Relaxed structures from a DFT study of Sn in place of Nb at the 180° domain wall on (11-20) in R3c LiNbO3

They can include metastable forms and reference structures, such as a clean host or a free molecule. Learned potentials proposed many of the starting structures, and made any amorphous part.

The defect with the wall at one place (Li44Nb43O132Sn, charge -1), relaxed in r2SCAN+rVV10:
220
Lattice="9.2254 2.9541 0 -9.2254 5.9081 0 4.6119 1.4767 28.1051" pbc="T T T"
O -1.594 2.27 0.307
O 3.037 4.9 0.345
O -6.209 5.224 0.305
O -1.574 7.853 0.344
O 3.128 2.051 0.63
O -1.485 5.006 0.625
Nb -0.526 6.492 1.248
Nb 1.766 0.566 1.275
Nb -2.823 3.51 1.305
Nb 4.083 3.541 1.252
Li 0.175 3.567 1.329
Li 7.043 3.58 1.295
Li -4.452 6.526 1.336
Li 2.427 6.54 1.299
O 5.45 4.989 1.971
O 0.835 7.947 1.966
O 5.439 2.276 2.213
O 0.825 5.228 2.211
O 0.864 1.939 2.277
O -3.749 4.89 2.276
O -1.438 3.402 2.832
O -6.054 6.353 2.828
O 3.164 3.755 2.926
O -1.449 6.71 2.925
O 7.77 3.515 3.161
O 3.157 6.466 3.161
Nb -0.535 2.041 3.827
Li 2.465 2.075 3.806
Nb -5.158 5.004 3.816
Li -2.147 5.032 3.816
Nb 1.761 4.999 3.844
Nb -2.848 7.948 3.842
Li 0.133 7.941 3.848
Li 4.74 4.992 3.85
O 0.86 3.499 4.513
O -3.753 6.452 4.511
O 0.859 0.781 4.744
O -3.753 3.733 4.744
O 5.502 3.402 4.832
O 0.89 6.357 4.83
O 3.196 4.878 5.384
O -1.417 7.832 5.383
O -1.445 2.256 5.479
O -6.059 5.212 5.477
O 3.167 2.021 5.705
O -1.447 4.973 5.707
Nb -2.846 3.514 6.385
Nb 4.071 3.515 6.379
Li 7.051 3.504 6.374
Li 0.164 3.558 6.403
Nb -7.452 6.466 6.389
Li -4.441 6.509 6.406
Nb -0.551 6.47 6.39
Li 2.438 6.462 6.369
O 5.462 4.991 7.061
O 0.849 7.946 7.057
O 5.469 2.281 7.292
O 0.858 5.236 7.29
O 0.871 1.922 7.389
O -3.741 4.877 7.389
O -1.44 3.414 7.948
O -6.053 6.367 7.945
O 3.128 3.751 8.002
O -1.485 6.71 8.003
O 3.146 6.468 8.247
O 7.754 3.514 8.254
Nb -0.514 2.038 8.907
Li 2.486 2.094 8.886
Nb -5.126 4.989 8.91
Li -2.137 5.059 8.882
Li 4.728 5.05 8.937
Li 0.102 8.01 8.921
Nb 6.368 2.089 8.992
Nb 1.779 5.018 8.973
O 0.826 3.528 9.593
O -3.788 6.482 9.591
O 5.327 3.42 9.887
O 9.943 3.74 9.915
O 0.73 6.379 9.868
O 5.331 6.696 9.917
O 3.065 4.87 10.495
O 7.663 5.179 10.545
O -1.55 7.817 10.498
O 3.05 8.132 10.544
O 2.952 2.118 10.83
O -1.657 5.073 10.826
Li 8.277 3.541 11.502
Nb -2.597 3.578 11.462
Nb -7.214 6.532 11.461
Li -3.308 6.503 11.541
Li 3.665 6.501 11.506
Nb -0.307 6.55 11.511
Li 1.302 3.549 11.555
Nb 4.272 3.608 11.564
O 5.251 5.095 12.169
O 0.636 8.039 12.167
O 0.652 1.887 12.415
O -3.957 4.847 12.416
O 5.223 2.232 12.468
O 0.613 5.183 12.46
O 2.902 3.736 13.026
O -1.699 6.673 13.02
O -1.683 3.365 13.133
O -6.299 6.319 13.134
O 7.551 3.611 13.362
O 2.938 6.571 13.37
Li 3.608 2.093 14.029
Li -0.987 5.056 14.035
Li 5.964 5.085 14.047
Nb -2.581 8.031 14.043
Nb 1.986 5.127 14.08
Nb 8.955 5.063 14.051
Li 1.325 8.029 14.06
Nb 4.342 8.023 14.05
O 0.628 3.608 14.71
O -3.989 6.579 14.709
O 5.239 3.394 14.928
O 0.612 6.319 14.935
O 9.839 3.719 15.043
O 5.217 6.675 15.041
O 7.528 5.176 15.605
O 2.921 8.135 15.609
O 2.932 4.847 15.679
O -1.675 7.819 15.663
O 2.942 2.136 15.925
O -1.685 5.082 15.899
Li 1.364 3.564 16.593
Nb 4.363 3.572 16.595
Li 8.248 3.571 16.604
Li -3.247 6.507 16.596
Li 3.643 6.519 16.61
Nb 6.667 6.533 16.592
Nb 2.05 9.485 16.597
Nb -0.295 6.525 16.685
O 5.229 5.091 17.257
O 0.635 8.048 17.256
O 9.884 4.87 17.498
O 5.23 7.803 17.507
O 5.247 2.216 17.55
O 0.668 5.176 17.558
O -1.646 6.592 18.111
O 2.95 3.698 18.163
O 7.539 6.356 18.241
O 2.928 9.276 18.251
O 7.577 3.696 18.473
O 2.923 6.559 18.522
Li 5.983 5.043 19.141
Nb 8.941 4.981 19.125
Li 3.611 2.074 19.165
Li -0.967 5.02 19.169
Nb 2.033 5.001 19.17
Sn -2.642 7.997 19.159
Li 1.373 7.984 19.155
Nb 4.351 7.975 19.156
O 0.609 3.625 19.788
O -3.996 6.546 19.837
O 5.231 3.406 20.07
O 0.635 6.334 20.069
O 9.871 3.713 20.158
O 5.239 6.651 20.16
O 2.938 8.146 20.744
O 2.928 4.848 20.818
O 7.559 5.193 20.753
O -1.654 7.797 20.898
O 2.927 2.139 21.06
O -1.679 5.079 21.066
Li 1.289 3.583 21.698
Nb 4.352 3.574 21.726
Li 8.247 3.564 21.723
Li -3.248 6.53 21.729
Li 3.656 6.52 21.718
Nb 6.667 6.521 21.718
Nb -0.291 6.597 21.676
Nb 2.05 9.479 21.723
O 5.229 5.094 22.397
O 0.651 8.055 22.408
O 9.844 4.857 22.643
O 5.232 7.812 22.643
O 5.224 2.23 22.714
O 0.599 5.201 22.729
O 2.915 3.718 23.278
O -1.695 6.665 23.311
O 7.537 6.335 23.391
O 2.94 9.306 23.387
O 7.537 3.622 23.618
O 2.93 6.581 23.612
Nb 1.998 5.072 24.214
Li 3.657 2.126 24.275
Li 5.933 5.04 24.29
Li -0.952 5.078 24.254
Nb 8.944 5.073 24.279
Nb -2.571 8.011 24.275
Li 1.321 7.997 24.301
Nb 4.335 8.033 24.276
O 0.624 3.608 24.952
O -3.983 6.569 24.955
O 5.228 3.366 25.185
O 0.623 6.329 25.201
O 9.831 3.717 25.295
O 5.222 6.676 25.292
O 2.92 8.142 25.849
O 2.938 4.836 25.893
O 7.534 5.186 25.858
O -1.659 7.807 25.92
O 12.165 5.084 26.153
O 7.557 8.044 26.154
Li 1.345 3.551 26.805
Nb 4.287 3.618 26.826
Li 8.226 3.553 26.787
Nb 11.224 3.6 26.812
Li -3.268 6.505 26.817
Li 3.587 6.502 26.768
Nb 6.612 6.557 26.808
Nb -0.296 6.537 26.859
O 5.253 5.083 27.488
O 0.648 8.027 27.499
O 5.334 2.24 27.774
O 9.98 4.863 27.819
O 0.734 5.179 27.783
O 5.371 7.821 27.82

The defect with the wall at one place (Li44Nb43O132Sn, charge -1), relaxed in r2SCAN+rVV10:
220
Lattice="9.2254 2.9541 0 -9.2254 5.9081 0 4.6119 1.4767 28.1051" pbc="T T T"
O -1.565 2.249 0.284
O 3.072 4.891 0.321
O -6.174 5.207 0.286
O -1.528 7.83 0.33
O 3.157 2.043 0.605
O -1.448 4.987 0.617
Nb 4.101 3.533 1.245
Nb -2.806 3.512 1.297
Li 0.219 3.568 1.337
Li 7.073 3.565 1.288
Nb -7.418 6.47 1.292
Li -4.421 6.517 1.318
Nb -0.48 6.452 1.279
Li 2.46 6.519 1.299
O 5.474 4.98 1.951
O 0.866 7.94 1.952
O 5.465 2.263 2.184
O -3.728 4.883 2.247
O 0.867 5.234 2.212
O 0.886 1.927 2.255
O -1.417 3.393 2.813
O -6.026 6.353 2.809
O 3.182 3.74 2.903
O -1.422 6.704 2.919
O 7.788 3.501 3.149
O 3.182 6.462 3.152
Nb -0.53 2.037 3.829
Li 2.486 2.072 3.803
Nb 6.377 2.058 3.828
Nb -5.138 4.996 3.826
Li -2.127 5.029 3.814
Li 0.149 7.944 3.829
Nb 1.808 4.997 3.89
Li 4.758 4.991 3.85
O 0.875 3.489 4.492
O -3.731 6.448 4.487
O 0.865 0.764 4.718
O -3.731 3.735 4.713
O 5.5 3.405 4.793
O 0.89 6.352 4.827
O 3.207 4.869 5.375
O -1.418 7.84 5.391
O -1.427 2.258 5.461
O -6.038 5.213 5.461
O 3.155 2.015 5.696
O -1.423 4.975 5.707
Nb 1.755 0.591 6.381
Nb -2.861 3.549 6.387
Nb 4.098 3.473 6.428
Li 7.053 3.54 6.374
Li 0.151 3.55 6.385
Li -4.441 6.506 6.381
Nb -0.547 6.496 6.378
Li 2.516 6.488 6.406
O 5.484 4.991 7.038
O 0.879 7.931 7.044
O 5.46 2.273 7.207
O 0.878 5.222 7.287
O 0.868 1.924 7.36
O -3.753 4.876 7.351
O -1.434 3.418 7.944
O -6.066 6.357 7.947
O 3.171 3.735 8.035
O -1.426 6.664 8.034
O 7.802 3.524 8.267
O 3.197 6.445 8.316
Nb -0.545 2.095 8.948
Li 2.435 2.086 8.95
Sn 6.448 2.074 8.945
Nb 1.773 5.069 8.935
Li 4.772 5.051 8.935
Li 0.196 7.996 8.939
Li -2.177 5.026 8.963
Nb -5.135 5.089 8.98
O 0.882 3.511 9.582
O -3.772 6.375 9.632
O 10.103 3.748 9.854
O 0.856 6.372 9.941
O 5.492 6.669 9.864
O 5.452 3.478 9.992
O 3.138 4.894 10.546
O 7.801 5.221 10.598
O -1.441 7.853 10.553
O 3.147 8.154 10.606
O 3.171 2.022 10.848
O -1.423 4.978 10.847
Nb 4.101 3.545 11.419
Nb 10.981 3.539 11.507
Li 0.162 3.551 11.495
Li 7.054 3.562 11.509
Li -4.442 6.499 11.5
Nb -0.557 6.498 11.509
Li 2.442 6.506 11.511
Nb 6.364 6.491 11.513
O 5.49 4.989 12.205
O 0.863 7.934 12.179
O 5.481 2.251 12.441
O 0.874 5.223 12.425
O 0.885 1.935 12.495
O -3.722 4.894 12.499
O -1.411 3.395 13.063
O -6.033 6.351 13.062
O 3.194 3.751 13.168
O -1.433 6.676 13.176
O 7.795 3.492 13.396
O 3.178 6.462 13.394
Li 2.481 2.041 14.044
Nb 1.821 4.943 14.024
Li -2.158 4.985 14.057
Li 4.794 5.015 14.07
Nb 8.689 5.001 14.055
Nb -2.839 7.948 14.062
Li 0.197 7.978 14.075
Nb 4.077 7.961 14.054
O 0.868 3.5 14.734
O -3.745 6.459 14.742
O 10.105 3.751 14.97
O 5.489 6.705 14.971
O 5.505 3.397 15.084
O 0.904 6.334 15.078
O 3.193 4.887 15.644
O -1.417 7.839 15.636
O 7.764 5.223 15.689
O 3.154 8.183 15.69
O 3.17 2.031 15.937
O -1.446 4.976 15.935
Nb -0.465 6.462 16.539
Li 2.504 6.521 16.55
Nb 4.113 3.52 16.593
Nb 11.02 3.538 16.643
Li 0.141 3.568 16.599
Li 7.114 3.567 16.563
Li -4.471 6.529 16.603
Nb 6.403 6.492 16.643
O 5.463 4.998 17.278
O 0.854 7.953 17.274
O 5.356 2.253 17.606
O 9.982 4.893 17.56
O 0.741 5.2 17.609
O 5.368 7.846 17.559
O 3.076 3.692 18.236
O 7.7 6.328 18.188
O -1.521 6.651 18.217
O 3.089 9.285 18.189
O 7.594 3.589 18.514
O 2.98 6.543 18.512
Nb 2.027 5.053 19.132
Nb -2.561 7.98 19.112
Li 3.704 2.061 19.183
Li -0.922 5.02 19.167
Li 5.943 5.012 19.222
Nb 8.932 5.081 19.194
Li 1.321 7.976 19.218
Nb 4.32 8.032 19.197
O 0.66 3.602 19.857
O -3.948 6.557 19.851
O 5.29 3.361 20.102
O 0.678 6.319 20.102
O 9.86 3.703 20.159
O 5.246 6.657 20.157
O 7.547 5.193 20.715
O 2.935 8.149 20.715
O 2.948 4.834 20.815
O -1.663 7.789 20.813
O 2.957 2.124 21.048
O -1.656 5.08 21.043
Li 1.368 3.608 21.735
Nb 4.357 3.6 21.713
Li 8.247 3.561 21.699
Nb 11.258 3.604 21.715
Li 3.642 6.512 21.701
Li -3.245 6.567 21.73
Nb -0.265 6.555 21.725
Nb 6.652 6.556 21.719
O 5.253 5.098 22.397
O 0.639 8.049 22.4
O 9.865 4.859 22.627
O 5.251 7.815 22.626
O 5.223 2.238 22.722
O 0.61 5.193 22.72
O 2.916 3.713 23.275
O -1.696 6.668 23.273
O 7.559 6.337 23.36
O 2.946 9.289 23.361
O 7.559 3.619 23.593
O 2.947 6.571 23.591
Li 3.672 2.129 24.256
Li 5.953 5.038 24.288
Li -0.934 5.078 24.254
Nb 2.045 5.072 24.26
Nb 8.964 5.066 24.288
Nb -2.572 8.03 24.263
Li 1.341 7.996 24.298
Nb 4.341 8.03 24.277
O 0.648 3.604 24.943
O -3.964 6.555 24.944
O 5.256 3.361 25.18
O 0.643 6.316 25.179
O 9.861 3.717 25.276
O 5.243 6.668 25.272
O 7.555 5.18 25.828
O 2.942 8.131 25.828
O 2.981 4.842 25.893
O -1.633 7.795 25.891
O 12.197 5.077 26.138
O 7.582 8.035 26.133
Li 1.379 3.53 26.806
Li 8.258 3.545 26.768
Li -3.237 6.49 26.809
Li 3.63 6.504 26.775
Nb 6.629 6.56 26.798
Nb 2.041 9.504 26.83
Nb 4.332 3.579 26.856
Nb -0.277 6.529 26.853
O 5.291 5.064 27.48
O 0.678 8.019 27.475
O 5.379 2.217 27.761
O 10.015 4.846 27.8
O 0.768 5.17 27.76
O 5.399 7.801 27.798

The defect with the wall at one place (Li44Nb43O132Sn, charge -1), relaxed in r2SCAN+rVV10:
220
Lattice="9.2254 2.9541 0 -9.2254 5.9081 0 4.6119 1.4767 28.1051" pbc="T T T"
O -1.586 2.255 0.292
O 3.048 4.891 0.334
O -6.197 5.21 0.293
O -1.565 7.844 0.334
O 3.141 2.042 0.618
O -1.47 4.995 0.62
Nb 4.092 3.531 1.248
Nb -2.817 3.511 1.306
Li 0.187 3.57 1.336
Li 7.046 3.568 1.296
Nb -7.428 6.465 1.306
Li -4.424 6.523 1.334
Nb -0.522 6.484 1.252
Li 2.433 6.523 1.295
O 5.458 4.986 1.962
O 0.846 7.94 1.96
O 5.452 2.273 2.204
O 0.841 5.229 2.206
O 0.874 1.932 2.262
O -3.738 4.886 2.262
O -1.426 3.389 2.819
O -6.039 6.345 2.82
O 3.17 3.744 2.916
O -1.441 6.698 2.917
O 7.784 3.504 3.152
O 3.17 6.46 3.151
Nb -0.527 2.028 3.831
Nb 6.381 2.043 3.845
Li 2.481 2.067 3.818
Nb -5.142 4.984 3.831
Li -2.136 5.024 3.813
Nb 1.775 4.992 3.845
Li 0.139 7.94 3.848
Li 4.751 4.983 3.852
O 0.865 3.494 4.503
O -3.748 6.447 4.504
O 0.872 0.779 4.734
O -3.741 3.733 4.731
O 5.512 3.4 4.819
O 0.897 6.354 4.822
O 3.204 4.871 5.371
O -1.408 7.825 5.374
O -1.443 2.248 5.467
O -6.056 5.198 5.468
O 3.176 2.01 5.699
O -1.437 4.968 5.697
Nb -2.838 3.516 6.392
Nb 4.067 3.506 6.396
Li 7.053 3.499 6.371
Li 0.178 3.557 6.405
Li 2.446 6.445 6.373
Nb -7.449 6.468 6.398
Li -4.441 6.514 6.406
Nb -0.536 6.462 6.38
O 5.464 4.992 7.047
O 0.852 7.944 7.054
O 5.481 2.287 7.281
O 0.863 5.233 7.279
O 0.872 1.922 7.376
O -3.741 4.875 7.377
O -1.437 3.408 7.934
O -6.051 6.361 7.936
O 3.135 3.748 7.995
O -1.484 6.701 7.991
O 7.768 3.513 8.242
O 3.146 6.461 8.249
Nb -0.507 2.036 8.914
Li 2.482 2.107 8.886
Nb -5.123 4.982 8.919
Li -2.123 5.046 8.878
Li 4.711 5.053 8.917
Li 0.118 8.001 8.944
Nb 6.403 2.068 8.978
Nb 1.748 5.058 8.997
O 0.829 3.521 9.578
O -3.788 6.484 9.578
O 5.353 3.429 9.862
O 9.957 3.744 9.903
O 0.718 6.371 9.868
O 5.333 6.698 9.903
O 3.065 4.85 10.497
O 7.666 5.173 10.541
O -1.542 7.818 10.487
O 3.054 8.127 10.542
O 2.973 2.113 10.825
O -1.653 5.063 10.804
Li 1.334 3.546 11.525
Li 8.246 3.534 11.519
Nb -2.585 3.581 11.464
Nb 4.317 3.596 11.511
Nb -7.212 6.535 11.461
Li -3.306 6.484 11.526
Li 3.639 6.48 11.525
Nb -0.345 6.55 11.598
O 5.25 5.088 12.159
O 0.65 8.046 12.156
O 0.687 1.901 12.405
O 5.247 2.214 12.436
O -3.966 4.837 12.414
O 0.666 5.178 12.437
O 2.941 3.707 13.036
O -1.658 6.604 13.012
O -1.69 3.388 13.126
O -6.3 6.302 13.134
O 7.586 3.684 13.36
O 2.932 6.551 13.407
Li 3.58 2.064 14.042
Nb 8.925 4.989 14.017
Li 5.984 5.072 14.033
Li 1.378 8.014 14.041
Nb 4.335 7.993 14.046
Sn 6.557 2.108 14.058
Li -0.987 4.997 14.059
Nb 2.005 5.024 14.057
O 0.599 3.631 14.675
O -4.008 6.558 14.732
O 0.634 6.346 14.949
O 5.221 3.429 14.956
O 9.862 3.724 15.052
O 5.225 6.664 15.055
O 7.547 5.19 15.639
O 2.927 8.144 15.632
O 2.908 4.846 15.7
O -1.668 7.795 15.787
O 2.926 2.142 15.946
O -1.678 5.08 15.952
Li 1.279 3.596 16.583
Nb 4.342 3.58 16.614
Li 8.237 3.56 16.61
Li -3.25 6.54 16.615
Li 3.644 6.52 16.6
Nb 6.658 6.525 16.603
Nb -0.294 6.596 16.566
Nb 2.046 9.484 16.612
O 5.211 5.105 17.283
O 0.636 8.064 17.291
O 9.844 4.871 17.524
O 5.234 7.829 17.526
O 5.22 2.243 17.603
O 0.593 5.216 17.617
O 2.91 3.718 18.172
O -1.696 6.666 18.207
O 7.52 6.332 18.274
O 2.924 9.305 18.274
O 7.529 3.625 18.513
O 2.924 6.587 18.505
Li -0.963 5.057 19.137
Nb 2.01 5.065 19.122
Li 3.639 2.108 19.167
Li 5.94 5.06 19.166
Nb 8.953 5.062 19.163
Nb -2.573 8.004 19.168
Li 1.332 8.017 19.172
Nb 4.346 8.019 19.161
O 0.599 3.627 19.836
O -4.007 6.587 19.841
O 5.213 3.396 20.071
O 0.611 6.359 20.085
O 9.826 3.721 20.169
O 5.217 6.679 20.167
O 7.522 5.197 20.747
O 2.909 8.152 20.742
O 2.898 4.858 20.799
O -1.702 7.83 20.829
O 2.908 2.144 21.058
O -1.7 5.103 21.057
Li 1.336 3.596 21.715
Nb 4.323 3.602 21.709
Li 8.25 3.584 21.72
Li -3.288 6.548 21.733
Nb -0.277 6.543 21.723
Li 3.624 6.526 21.704
Nb 6.645 6.54 21.717
Nb 2.03 9.489 21.72
O 5.213 5.112 22.389
O 0.606 8.059 22.4
O 9.831 4.867 22.641
O 5.22 7.824 22.64
O 5.201 2.253 22.71
O 0.592 5.196 22.714
O 2.893 3.729 23.274
O -1.721 6.68 23.277
O 7.53 6.35 23.382
O 2.918 9.303 23.382
O 7.528 3.632 23.607
O 2.916 6.584 23.605
Li 3.649 2.138 24.259
Nb 6.633 2.124 24.267
Li 5.92 5.045 24.287
Li -0.967 5.09 24.265
Nb 2.025 5.076 24.272
Nb 8.937 5.082 24.28
Li 1.308 7.998 24.292
Nb 4.324 8.034 24.277
O -3.99 6.569 24.948
O 0.625 3.615 24.951
O 5.225 3.369 25.183
O 0.613 6.321 25.182
O 9.832 3.724 25.287
O 5.219 6.677 25.286
O 7.531 5.183 25.847
O 2.918 8.135 25.846
O 2.958 4.846 25.9
O -1.658 7.799 25.897
O 12.171 5.085 26.146
O 7.558 8.04 26.146
Li 1.359 3.541 26.814
Li 8.227 3.545 26.773
Nb 11.228 3.601 26.806
Li -3.254 6.494 26.811
Li 3.617 6.501 26.776
Nb 6.613 6.556 26.806
Nb 4.319 3.576 26.862
Nb -0.296 6.532 26.86
O 5.264 5.069 27.487
O 0.651 8.025 27.485
O 5.362 2.222 27.771
O 9.99 4.858 27.812
O 0.749 5.179 27.771
O 5.376 7.811 27.81

The defect with the wall at one place (Li44Nb43O132Sn, charge -1), relaxed in r2SCAN+rVV10:
220
Lattice="9.2254 2.9541 0 -9.2254 5.9081 0 4.6119 1.4767 28.1051" pbc="T T T"
O -1.582 2.253 0.289
O 3.046 4.891 0.336
O -6.194 5.208 0.289
O -1.567 7.846 0.336
O 3.146 2.043 0.619
O -1.467 4.997 0.619
Nb 4.091 3.536 1.246
Nb -0.523 6.491 1.246
Nb -2.811 3.512 1.31
Li 0.184 3.569 1.335
Li 7.047 3.571 1.296
Nb -7.423 6.466 1.311
Li -4.427 6.524 1.334
Li 2.435 6.526 1.294
O 5.464 4.982 1.96
O 0.851 7.936 1.96
O 5.452 2.271 2.208
O 0.839 5.224 2.207
O 0.881 1.933 2.255
O -3.732 4.887 2.255
O -1.419 3.386 2.815
O -6.032 6.341 2.815
O 3.181 3.746 2.924
O -1.431 6.699 2.924
O 7.788 3.497 3.155
O 3.174 6.452 3.153
Nb -0.521 2.024 3.833
Li 2.494 2.066 3.821
Nb -5.135 4.978 3.833
Li -2.119 5.021 3.82
Nb 1.772 4.992 3.837
Li 4.765 4.977 3.846
Nb -2.841 7.947 3.84
Li 0.151 7.933 3.847
O 0.877 3.488 4.5
O -3.736 6.44 4.5
O 0.884 0.77 4.723
O -3.729 3.723 4.721
O 5.517 3.389 4.831
O 0.901 6.343 4.832
O 3.204 4.872 5.392
O -1.407 7.822 5.395
O -1.429 2.243 5.458
O -6.042 5.195 5.458
O 3.195 2.01 5.706
O -1.417 4.965 5.708
Nb 1.773 0.577 6.398
Nb -2.841 3.532 6.396
Li 0.163 3.544 6.403
Nb 4.072 3.524 6.393
Li 7.072 3.522 6.374
Li -4.458 6.495 6.398
Nb -0.532 6.473 6.392
Li 2.457 6.471 6.381
O 5.491 4.974 7.049
O 0.878 7.929 7.051
O 5.501 2.257 7.29
O 0.888 5.215 7.294
O 0.889 1.925 7.354
O -3.723 4.881 7.352
O -1.412 3.386 7.919
O -6.024 6.34 7.92
O 3.178 3.712 8.027
O -1.436 6.671 8.033
O 7.8 3.487 8.255
O 3.19 6.439 8.256
Nb -0.537 2.034 8.944
Li 2.455 2.036 8.929
Nb 6.39 2.047 8.947
Nb -5.147 4.983 8.944
Li -2.147 4.983 8.938
Nb 1.768 5.013 8.971
Li 4.779 5.039 8.961
Li 0.171 7.98 8.968
O 0.852 3.503 9.597
O -3.761 6.468 9.596
O 10.095 3.758 9.828
O 5.489 6.727 9.829
O 5.487 3.409 9.921
O 0.876 6.356 9.93
O 3.178 4.88 10.492
O -1.438 7.842 10.499
O 7.74 5.218 10.552
O 3.136 8.17 10.555
O 3.155 2.026 10.797
O -1.451 4.979 10.799
Nb 4.119 3.501 11.474
Nb 11.018 3.544 11.52
Li 0.149 3.606 11.47
Li 7.095 3.554 11.469
Li -4.472 6.54 11.469
Nb -0.548 6.482 11.521
Li 2.448 6.494 11.482
Nb 6.413 6.508 11.531
O 5.435 5.02 12.13
O 0.831 7.961 12.128
O 0.752 1.956 12.408
O 5.342 2.265 12.413
O -3.888 4.903 12.429
O 0.768 5.234 12.44
O -1.555 3.4 13.05
O 3.061 3.694 13.101
O -6.179 6.327 13.062
O -1.525 6.605 13.112
O 7.609 3.65 13.37
O 2.941 6.548 13.437
Nb 1.969 4.987 14.033
Nb 8.877 4.975 14.018
Li 3.607 2.035 14.08
Li -0.958 4.974 14.096
Li 5.926 5.021 14.075
Li 1.336 7.948 14.08
Sn -2.68 7.974 14.064
Nb 4.289 7.982 14.057
O 0.625 3.617 14.681
O -4.01 6.539 14.75
O 5.243 3.409 14.984
O 9.872 3.716 15.037
O 0.659 6.322 14.994
O 5.24 6.653 15.039
O 7.553 5.201 15.611
O 2.928 8.152 15.617
O 2.914 4.829 15.711
O -1.666 7.792 15.796
O 2.933 2.133 15.953
O -1.671 5.076 15.956
Li 1.29 3.614 16.585
Nb 4.329 3.602 16.612
Li 8.224 3.559 16.61
Li 3.612 6.504 16.594
Nb 6.646 6.538 16.602
Li -3.272 6.557 16.626
Nb -0.298 6.598 16.585
Nb 2.031 9.498 16.613
O 5.219 5.111 17.288
O 0.635 8.067 17.301
O 9.842 4.872 17.518
O 5.236 7.827 17.519
O 5.205 2.251 17.623
O 0.585 5.212 17.637
O 2.904 3.712 18.186
O -1.704 6.66 18.214
O 7.521 6.326 18.264
O 2.922 9.297 18.267
O 7.53 3.624 18.512
O 2.923 6.583 18.505
Li -0.965 5.054 19.14
Nb 2.007 5.064 19.127
Li 3.644 2.106 19.158
Li 5.941 5.06 19.166
Nb 8.951 5.062 19.165
Nb -2.584 8.008 19.161
Li 1.334 8.016 19.173
Nb 4.343 8.017 19.16
O 0.594 3.622 19.842
O -4.014 6.581 19.843
O 5.215 3.4 20.079
O 0.611 6.362 20.09
O 9.826 3.721 20.166
O 5.216 6.678 20.165
O 7.52 5.197 20.743
O 2.908 8.152 20.74
O 2.894 4.859 20.808
O -1.711 7.827 20.828
O 2.909 2.142 21.057
O -1.701 5.1 21.057
Li 1.334 3.6 21.72
Nb 4.32 3.603 21.712
Li 8.243 3.58 21.718
Nb -0.283 6.548 21.723
Li 3.62 6.525 21.706
Nb 6.642 6.54 21.718
Li -3.288 6.552 21.733
Nb 2.029 9.49 21.719
O 5.211 5.114 22.392
O 0.603 8.063 22.399
O 9.831 4.869 22.64
O 5.22 7.824 22.64
O 5.197 2.254 22.714
O 0.587 5.2 22.717
O 2.888 3.728 23.276
O -1.726 6.68 23.277
O 7.53 6.349 23.381
O 2.918 9.303 23.382
O 7.528 3.633 23.607
O 2.916 6.585 23.606
Li 3.65 2.14 24.259
Nb 6.633 2.125 24.269
Li 5.916 5.043 24.286
Li -0.966 5.093 24.264
Nb 2.024 5.078 24.274
Nb 8.937 5.084 24.278
Li 1.305 7.997 24.289
Nb 4.323 8.036 24.277
O 0.624 3.613 24.953
O -3.99 6.568 24.95
O 5.226 3.369 25.183
O 0.613 6.322 25.182
O 9.833 3.724 25.287
O 5.22 6.677 25.287
O 7.532 5.182 25.849
O 2.919 8.135 25.849
O 2.959 4.845 25.899
O -1.656 7.798 25.896
O 12.172 5.085 26.146
O 7.559 8.038 26.147
Li 1.364 3.542 26.815
Li 8.226 3.543 26.774
Nb 11.225 3.602 26.801
Li -3.248 6.496 26.812
Li 3.616 6.498 26.775
Nb 6.612 6.555 26.802
Nb 4.322 3.573 26.866
Nb -0.292 6.529 26.864
O 5.266 5.07 27.486
O 0.652 8.025 27.485
O 5.367 2.221 27.771
O 9.992 4.858 27.815
O 0.754 5.177 27.771
O 5.379 7.812 27.814
